Relaxed structures: amorphous Ge34Sb33Te33

A learned potential made each cell by melting and quenching, and DFT then relaxed it at 0 K.

A cell of the glass, with its volume free (Ge33Sb32Te32), relaxed in r2SCAN+rVV10:
97
Lattice="14.3726 0 0 0 14.3726 0 0 0 14.3726" pbc="T T T"
Sb 12.542 7.06 0.174
Sb 9.226 9.905 0.345
Te 14.135 2.414 0.505
Sb 5.597 11.868 0.905
Te 3.834 0.737 1.355
Te 3.107 4.908 1.636
Sb 12.086 13.055 1.619
Ge 5.474 6.607 1.665
Sb 1.547 12.609 1.748
Ge 8.318 1.164 1.784
Te 7.129 3.702 1.773
Te 8.37 7.585 1.754
Sb 1.439 8.029 1.898
Sb 12.182 10.166 1.904
Te 4.075 8.974 2.074
Sb 8.25 12.024 2.114
Sb 10.233 4.917 2.2
Te 10.887 2.076 2.42
Ge 4.721 2.927 2.455
Ge 0.399 10.376 2.558
Sb 12.996 5.821 2.717
Sb 0.306 0.172 3.62
Sb 1.427 4.134 3.94
Te 6.879 10.415 4.145
Te 7.289 1.309 4.369
Te 5.611 6.834 4.382
Ge 8.153 8.019 4.414
Sb 4.282 12.859 4.497
Sb 11.188 9.96 4.581
Ge 3.666 2.751 4.708
Ge 12.483 7.581 4.712
Ge 9.464 4.906 4.815
Ge 0.808 10.206 4.948
Te 10.69 13.535 4.923
Ge 2.613 0.493 5.022
Sb 10.162 2.347 5.364
Ge 7.082 5.08 5.684
Ge 13.216 13.478 5.701
Ge 0.37 7.965 5.796
Te 2.122 5.996 5.867
Te 13.052 2.991 5.989
Ge 13.164 11.014 6.062
Ge 2.705 11.339 6.051
Ge 10.966 6.313 6.169
Sb 6.214 13.881 6.388
Te 5.188 3.451 6.747
Sb 7.552 11.389 6.817
Te 4.176 9.414 6.988
Te 2.002 0.852 7.566
Ge 12.228 4.881 7.634
Sb 10.213 12.282 7.559
Te 7.24 6.824 7.728
Ge 13.234 0.592 7.838
Sb 9.803 8.035 7.866
Sb 9.035 2.44 8.202
Ge 0.278 8.477 8.223
Ge 12.727 10.217 8.417
Sb 2.089 12.503 8.422
Ge 10.709 0.394 8.478
Ge 13.952 6.2 8.87
Ge 2.687 8.589 9.025
Te 3.859 6.294 9.345
Sb 4.843 13.335 9.391
Ge 10.903 3.936 9.503
Te 13.746 12.499 9.506
Sb 1.223 4.238 9.564
Sb 6.015 10.718 9.595
Ge 10.276 6.412 10.027
Sb 6.772 1.093 10.144
Sb 4.228 2.605 10.368
Te 13.229 2.692 10.36
Te 9.847 10.772 10.488
Ge 6.301 7.308 10.556
Ge 3.83 9.842 10.937
Te 6.945 4.694 11.024
Te 12.64 7.01 10.986
Te 10.415 0.501 11.063
Te 2.035 0.962 11.512
Sb 7.541 11.943 11.673
Ge 11.497 12.53 11.761
Ge 3.921 13.516 11.93
Te 9.066 7.604 12.057
Te 1.718 5.057 12.245
Te 2.503 11.421 12.519
Te 4.978 8.268 12.837
Sb 7.341 1.458 12.994
Sb 5.198 3.485 12.951
Te 10.255 3.583 13.041
Sb 13.087 4.442 13.047
Te 13.308 10.45 13.052
Ge 8.301 5.395 13.406
Sb 0.654 8.112 13.531
Ge 6.759 10.207 13.525
Ge 2.205 2.726 13.777
Ge 5.458 14.113 13.811
Sb 14.066 13.129 13.908
Te 9.99 13.135 14.068

A cell of the glass, with its volume free (Ge35Sb34Te34), relaxed in r2SCAN+rVV10:
103
Lattice="14.7425 0 0 0 14.7425 0 0 0 14.7425" pbc="T T T"
Te 8.484 5.863 0.008
Sb 10.889 14.648 0.013
Ge 14.436 2.285 0.315
Sb 4.691 3.231 0.333
Te 3.354 11.851 0.32
Sb 7.27 8.877 1.292
Te 8.607 2.128 1.604
Te 12.039 7.34 1.942
Ge 14.524 10.489 1.878
Te 4.497 0.884 2.03
Ge 11.02 3.153 2.07
Sb 6.617 4.741 2.115
Ge 10.183 5.51 2.118
Sb 1.286 12.735 2.074
Sb 5.117 7.268 2.396
Ge 0.994 8.316 2.514
Te 2.588 4.854 2.555
Te 8.401 12.944 2.592
Te 0.337 2.005 2.823
Sb 6.23 11.07 2.848
Sb 13.281 14.507 3.058
Sb 12.418 11.311 3.236
Sb 0.056 5.893 3.426
Sb 10.422 9.139 3.439
Ge 6.907 0.939 3.578
Ge 3.283 2.478 4.011
Ge 11.729 1.747 4.056
Te 8.696 6.217 4.123
Sb 3.018 9.262 4.07
Te 5.813 3.379 4.725
Sb 2.205 12.16 4.728
Sb 4.8 13.579 4.713
Sb 9.615 12.562 5.128
Te 9.596 0.922 5.319
Te 7.238 10.09 5.332
Ge 13.557 10.335 5.444
Sb 0.016 14.153 5.578
Ge 1 9.167 5.893
Sb 4.827 7.715 5.974
Te 11.595 8.688 5.986
Ge 12.813 2.542 6.178
Sb 8.922 3.777 6.318
Sb 0.349 6.597 6.256
Sb 3.023 5.478 6.448
Te 0.604 3.067 6.604
Te 11.595 4.878 6.628
Ge 5.973 12.052 6.589
Te 3.656 0.366 6.794
Te 13.26 12.336 7.099
Te 8.03 13.451 7.343
Sb 5.828 1.961 7.514
Sb 6.784 5.992 7.855
Te 8.928 7.761 8.017
Te 12.165 0.976 8.174
Ge 4.088 8.896 8.257
Sb 1.456 9.494 8.515
Ge 4.781 11.217 8.589
Te 2.331 12.218 8.61
Sb 9.218 2.493 9.055
Ge 3.422 5.567 9.126
Te 12.851 7.56 9.216
Ge 4.206 3.229 9.333
Ge 0.421 3.343 9.253
Ge 11.168 4.26 9.276
Ge 5.227 7.213 9.664
Te 2.24 1.47 9.918
Te 6.517 0.458 10.039
Ge 12.935 2.693 10.05
Ge 10.413 6.634 9.984
Sb 10.131 10.777 10.057
Ge 1.347 5.341 10.368
Sb 12.922 10.179 10.43
Sb 7.789 4.509 10.544
Te 6.381 11.566 10.62
Ge 5.802 2.788 11.165
Te 13.385 13.436 11.227
Ge 14.545 7.035 11.339
Ge 9.228 8.514 11.278
Te 2.867 9.673 11.736
Ge 1.32 13.597 11.688
Sb 4.858 13.714 11.84
Sb 6.737 7.466 11.948
Te 10.041 0.567 12.003
Ge 12.653 1.305 12.158
Te 13.114 5.021 12.449
Ge 3.112 2.021 12.544
Ge 2.066 4.328 12.545
Sb 9.895 11.812 12.78
Te 4.399 5.548 13.033
Sb 12.931 8.822 12.998
Sb 9.109 3.448 13.097
Ge 1.573 11.48 13.088
Ge 6.643 2.354 13.466
Sb 5.419 9.606 13.56
Ge 12.371 12.651 13.576
Te 10.173 9.195 13.826
Te 6.65 14.464 13.863
Te 1.39 0.496 13.969
Ge 14.104 10.874 14.204
Ge 12.005 2.363 14.55
Sb 0.351 4.833 14.568
Ge 4.09 7.596 14.733
Te 1.532 8.063 14.69

A cell of the glass, with its volume free (Ge33Sb32Te32), relaxed in r2SCAN+rVV10:
97
Lattice="14.4724 0 0 0 14.4724 0 0 0 14.4724" pbc="T T T"
Te 4.786 3.511 0.372
Ge 11.888 5.855 0.837
Te 2.02 9.466 0.794
Ge 10.197 8.992 1.193
Te 6.332 7.571 1.334
Te 11.938 13.706 1.395
Te 5.142 11.547 1.468
Ge 5.845 14.083 1.484
Sb 8.551 14.145 1.525
Ge 12.433 1.834 1.57
Sb 14.155 4.701 1.765
Ge 14.197 8.736 1.886
Te 9.558 6.526 1.976
Ge 8.001 11.567 2.242
Ge 1.362 1.441 2.343
Sb 3.037 6.366 2.378
Te 10.192 3.11 2.48
Te 1.48 13.29 2.619
Ge 0.511 6.756 3.179
Ge 13.499 12.811 3.312
Sb 6.714 4.067 3.43
Ge 13.123 10.351 3.421
Ge 13.88 2.545 3.48
Te 10.474 10.377 3.463
Ge 5.062 0.278 3.724
Te 3.94 8.53 3.927
Ge 3.188 1.836 3.994
Sb 9.299 0.663 4.196
Sb 4.011 4.425 4.408
Ge 6.866 1.651 4.602
Ge 10.559 4.571 4.781
Sb 11.642 7.035 4.755
Ge 2.375 11.575 5.056
Te 7.506 7.486 5.217
Sb 6.52 11.083 5.208
Ge 4.54 12.912 5.24
Ge 0.551 7.211 5.597
Te 13.103 13.974 5.631
Te 13.922 9.63 5.811
Sb 8.064 4.813 5.877
Te 8.735 12.701 5.976
Ge 2.852 7.922 6.229
Te 12.208 3.504 6.53
Sb 9.805 8.422 6.518
Ge 1.057 13.282 6.514
Te 2.328 1.24 6.557
Ge 3.609 5.658 6.855
Ge 3.115 10.265 7.108
Sb 6.205 2.067 7.162
Sb 13.049 6.125 7.166
Sb 4.572 14.174 7.599
Te 5.611 10.446 7.866
Te 11.881 11.323 7.911
Sb 8.936 1.488 7.994
Sb 1.481 4.611 8.221
Te 5.698 5.382 8.377
Te 9.793 6.424 8.564
Sb 8.285 13.342 8.92
Te 0.024 8.764 9.243
Ge 1.874 10.649 9.189
Sb 0.356 12.871 9.156
Ge 10.946 13.071 9.631
Te 12.176 0.969 9.684
Ge 5.424 7.647 9.85
Te 8.485 10.175 9.916
Te 3.353 3.432 9.993
Sb 2 6.874 9.963
Sb 11.243 9.599 10.082
Ge 7.971 7.609 10.161
Sb 9.694 2.848 10.415
Sb 0.784 2.274 10.6
Sb 2.223 14.259 10.923
Te 12.789 5.829 11.206
Sb 5.798 0.824 11.332
Sb 3.274 9.836 11.315
Te 6.947 3.447 11.493
Te 11.89 11.837 11.788
Te 5.084 11.986 11.796
Te 8.09 13.754 12.113
Te 4.916 6.441 12.3
Ge 12.254 0.292 12.377
Sb 0.701 6.539 12.568
Te 9.054 7.362 12.552
Sb 0.751 9.794 12.772
Sb 9.784 1.377 12.902
Sb 11.174 4.523 13.108
Sb 0.911 3.332 13.272
Te 1.025 13.206 13.281
Ge 12.845 2.463 13.621
Ge 6.227 10.457 13.671
Ge 7.13 6.09 13.796
Sb 4.517 0.922 13.984
Ge 4.594 8.555 13.971
Ge 7.474 3.575 14.239
Sb 8.877 10.869 14.218
Ge 1.85 1.067 14.366
Sb 12.487 8.302 14.387

A cell of the glass, with its volume free (Ge35Sb34Te34), relaxed in r2SCAN+rVV10:
103
Lattice="14.8444 0 0 0 14.8444 0 0 0 14.8444" pbc="T T T"
Ge 3.355 0.127 0.277
Te 3.436 8.741 0.285
Sb 9.486 11.222 0.381
Sb 1.959 12.668 0.371
Sb 9.634 1.489 0.508
Ge 12.134 10.863 0.702
Sb 14.432 3.534 0.883
Ge 3.678 3.654 0.931
Ge 13.046 8.575 0.898
Ge 11.409 6.7 1.109
Te 6.922 1.973 1.158
Ge 7.397 4.697 1.278
Ge 14.833 14.238 1.444
Sb 1.641 5.358 1.702
Te 7.423 7.957 1.691
Sb 9.099 13.627 2.115
Ge 12.523 4.806 2.227
Ge 10.791 3.033 2.464
Te 5.539 11.314 2.544
Ge 2.363 9.486 2.561
Sb 13.188 12.409 2.585
Te 3.313 1.14 2.71
Te 5.204 4.874 2.859
Sb 0.004 8.229 2.867
Sb 14.675 1.579 3.073
Sb 9.67 7.163 3.087
Sb 2.884 12.098 3.061
Te 8.867 4.418 3.62
Ge 11.207 13.781 3.746
Ge 12.038 1.316 3.789
Ge 5.62 2.337 3.836
Sb 6.753 13.571 3.871
Sb 13.561 10.247 4.414
Sb 13.158 6.087 4.494
Sb 5.928 8.661 4.546
Te 3.175 8.064 4.644
Te 9.215 9.918 4.977
Te 0.558 4.472 5.141
Te 0.395 13.891 5.399
Te 7.896 1.377 5.695
Ge 7.746 12.001 5.783
Sb 0.959 11.116 6.007
Ge 11.291 12.765 6.003
Ge 12.251 1.59 6.248
Te 6.802 6.328 6.166
Te 11.088 5.396 6.332
Te 4.004 3.092 6.355
Ge 11.584 10.282 6.496
Ge 14.157 3.058 6.949
Te 4.572 13.93 6.874
Te 6.06 10.42 7.059
Sb 13.137 14.141 7.296
Ge 9.265 13.057 7.422
Ge 8.291 8.832 7.454
Sb 9.947 2.267 7.572
Ge 5.887 1.475 7.693
Ge 5.021 5.149 7.753
Ge 12.93 4.828 8.096
Ge 2.11 14.296 8.154
Te 14.185 10.801 8.28
Sb 1.315 2.106 8.499
Sb 2.78 6.38 8.654
Te 14.121 7.064 8.662
Te 9.86 10.861 8.782
Ge 6.389 12.886 8.841
Te 2.964 10.976 9.076
Sb 9.875 14.819 9.337
Te 6.605 3.972 9.548
Sb 9.86 6.085 9.806
Ge 0.897 12.446 9.791
Sb 11.482 3.716 9.994
Sb 11.935 8.076 10.249
Te 7.279 0.155 10.331
Te 6.344 7.923 10.353
Te 3.423 0.031 10.5
Te 14.342 1.041 10.473
Sb 2.194 4.298 10.644
Ge 4.588 12.453 10.568
Sb 3.591 8.23 10.824
Sb 4.743 3.015 11.519
Sb 7.979 11.29 11.465
Te 11.795 11.945 11.51
Sb 13.805 4.233 11.67
Ge 1.165 14.558 12.155
Ge 12.912 6.69 12.289
Sb 9.343 2.587 12.5
Sb 8.867 5.445 12.465
Ge 2.949 6.162 12.463
Te 9.551 9.102 12.55
Te 0.39 10.333 12.568
Sb 9.691 13.125 12.97
Ge 4.173 12.137 13.077
Sb 7.009 7.856 13.163
Te 5.02 5.071 13.633
Ge 13.287 11.811 13.578
Te 2.026 1.905 13.68
Sb 11.972 3.16 13.687
Ge 11.168 5.732 13.735
Ge 14.385 8.102 13.712
Te 6.338 10.722 13.787
Te 5.542 14.322 13.843
Te 13.365 14.402 14.104
Ge 1.638 6.936 14.406

A cell of the glass, with its volume free (Ge33Sb32Te32), relaxed in r2SCAN+rVV10:
97
Lattice="14.3236 0 0 0 14.3236 0 0 0 14.3236" pbc="T T T"
Sb 4.903 6.84 0.145
Sb 0.6 13.501 0.343
Ge 10.177 1.156 0.516
Te 10.803 8.18 0.593
Te 2.886 4.47 0.821
Sb 6.431 2.62 1.433
Ge 4.429 11.207 1.413
Sb 11.511 3.409 1.478
Ge 11.752 11.161 1.485
Ge 8.341 8.95 1.768
Te 0.513 6.585 1.879
Te 1.897 10.618 1.908
Sb 8.156 14.214 1.903
Sb 7.505 5.257 1.994
Te 4.61 13.724 2.138
Te 12.686 13.677 2.172
Ge 4.397 7.609 2.721
Te 9.326 11.557 2.721
Sb 1.971 0.453 2.764
Ge 11.467 7.857 3.089
Ge 9.474 3.844 3.219
Sb 4.17 3.421 3.282
Ge 2.037 8.241 3.284
Te 5.718 9.834 3.319
Ge 12.784 5.759 3.399
Te 13.02 9.909 3.842
Ge 8.733 1.565 3.923
Ge 0.598 12.561 3.871
Sb 5.635 5.741 4.216
Sb 0.103 2.48 4.413
Te 9.237 7.912 4.484
Sb 1.783 4.836 5.001
Te 10.612 0.313 5.3
Te 6.567 2.207 5.311
Te 2.994 11.893 5.383
Sb 10.284 5.032 5.478
Ge 1.033 8.767 5.576
Ge 11.502 11.24 5.636
Sb 3.625 0.331 5.703
Te 13.836 6.455 5.803
Sb 11.941 2.713 5.968
Te 13.583 12.875 6.399
Te 6.944 12.333 6.528
Ge 4.975 9.906 6.641
Sb 11.483 8.448 6.714
Sb 1.185 1.442 6.924
Sb 7.842 4.373 7.006
Te 3.124 7.663 6.99
Te 7.115 8.066 7.194
Sb 8.927 10.349 7.389
Ge 1.2 11.162 7.378
Ge 1.936 3.994 7.524
Sb 8.547 1.781 8.037
Sb 4.538 4.142 8.043
Ge 3.88 14.026 8.301
Ge 12.769 2.499 8.537
Te 13.653 9.256 8.74
Ge 5.863 12.629 8.908
Ge 11.057 6.911 8.972
Ge 12.668 4.947 9.169
Ge 0.771 5.485 9.225
Ge 4.281 1.872 9.372
Ge 1.713 7.864 9.377
Te 4.636 10.294 9.414
Te 11.594 12.396 9.423
Ge 10.586 2.074 9.732
Sb 2.01 12.623 9.727
Te 8.855 5.739 9.85
Sb 0.32 0.63 10.095
Sb 6.856 8.13 10.107
Te 8.739 10.243 10.229
Te 6.761 1.739 10.34
Sb 4.176 5.863 10.335
Ge 7.665 13.44 10.556
Ge 10.134 14.19 10.7
Ge 11.964 8.462 10.753
Ge 2.394 2.134 10.976
Sb 11.418 4.049 11.473
Ge 12.169 10.848 11.528
Sb 1.808 4.65 11.555
Sb 4.269 13.299 11.752
Te 6.036 4.698 12.146
Te 13.538 7.022 12.257
Sb 0.307 11.422 12.342
Ge 13.591 0.31 12.608
Te 13.567 2.979 13.024
Te 2.894 8.39 12.95
Sb 4.963 10.676 13.04
Ge 11.138 14.152 12.959
Te 6.927 13.094 13.088
Sb 3.044 1.02 13.302
Te 8.512 2.57 13.273
Te 10.428 11.641 13.353
Te 7.224 8.554 13.551
Ge 4.696 3.083 13.786
Sb 9.859 5.013 13.897
Sb 0.241 9.068 14.015

A cell of the glass, with its volume free (Ge35Sb34Te34), relaxed in r2SCAN+rVV10:
103
Lattice="14.6999 0 0 0 14.6999 0 0 0 14.6999" pbc="T T T"
Te 11.862 4.989 0.074
Te 3.077 13.491 0.224
Ge 7.844 14.493 0.405
Sb 3.61 10.711 0.453
Te 10.601 0.405 0.647
Ge 7.867 9.755 0.57
Ge 10.816 12.414 0.836
Te 10.441 8.862 1.1
Ge 1.164 4.656 1.219
Sb 13.943 2.677 1.288
Sb 1.03 9.6 1.44
Te 8.208 12.109 1.863
Ge 9.055 6.595 2.045
Sb 8.607 3.455 2.143
Ge 5.886 3.514 2.168
Ge 4.661 7.224 2.345
Ge 0.062 12.17 2.269
Te 0.602 0.522 2.581
Ge 11.517 5.58 2.671
Sb 7.039 8.323 2.907
Te 5.098 1.111 2.99
Ge 9.612 1.086 3.024
Te 13.675 7.295 3.065
Ge 2.853 8.756 3.232
Te 4.392 10.925 3.187
Te 12.153 12.073 3.17
Te 2.241 4.273 3.668
Ge 4.75 5.137 3.658
Sb 13.125 3.707 3.844
Sb 11.199 9.329 4.005
Ge 2.661 1.526 4.367
Ge 11.497 1.741 4.415
Ge 8.256 14.117 4.396
Ge 13.171 14.515 4.733
Ge 6.909 1.427 4.995
Sb 8.034 3.875 5.106
Te 9.162 10.869 5.228
Te 0.42 12.071 5.367
Te 10.188 6.745 5.505
Ge 14.176 7.192 5.712
Sb 2.164 7.811 5.691
Sb 6.174 8.203 5.698
Ge 1.989 14.141 5.94
Te 5.255 12.962 6.119
Sb 5.697 5.39 6.162
Te 0 1.334 6.439
Ge 9.427 0.015 6.597
Sb 10.233 2.572 6.644
Sb 2.434 10.43 6.872
Te 11.675 13.295 6.909
Ge 5.626 0.751 6.951
Te 3.682 2.442 6.952
Sb 8.705 8.677 7.039
Te 13.036 9.219 7.005
Sb 12.913 5.126 7.141
Sb 6.904 11.627 8.063
Ge 13.093 0.321 8.339
Sb 2.848 6.272 8.531
Ge 0.445 9.745 8.513
Sb 2.384 13.55 8.531
Te 0.524 4.103 8.636
Te 4.465 8.759 8.707
Sb 8.603 13.836 8.981
Te 7.719 3.17 9.105
Sb 11.739 7.004 9.06
Ge 6.589 0.804 9.199
Te 7.44 6.914 9.489
Sb 11.929 2.445 9.614
Ge 14.658 13.645 9.639
Sb 2.768 1.448 9.693
Ge 1.167 7.847 9.934
Te 9.858 10.473 9.989
Sb 4.732 12.003 10.029
Sb 13.953 11.205 10.435
Ge 13.779 6.864 10.739
Te 4.117 4.808 10.782
Sb 4.928 0.071 11.145
Sb 9.768 1.11 11.064
Ge 14.594 4.55 11.175
Te 10.67 5.203 11.162
Ge 7.874 4.861 11.278
Ge 4.795 7.995 11.37
Sb 8.405 8.626 11.511
Sb 1.92 11.284 11.514
Sb 0.697 0.505 11.713
Te 11.742 13.857 11.82
Ge 2.401 8.674 11.923
Te 6.076 10.279 12.13
Sb 13.242 2.46 12.205
Ge 2.043 4.956 12.374
Te 7.796 13.433 12.634
Sb 10.056 11.739 12.651
Te 13.192 8.349 12.778
Te 6.366 2.356 13.184
Ge 1.076 13.041 13.32
Ge 10.829 7.093 13.369
Sb 9.046 3.312 13.772
Sb 1.652 7.108 14.051
Te 2.566 3.02 14.203
Te 7.876 6.071 14.361
Sb 4.555 6.828 14.414
Te 13.655 12.053 14.441
Ge 5.021 4.119 14.607
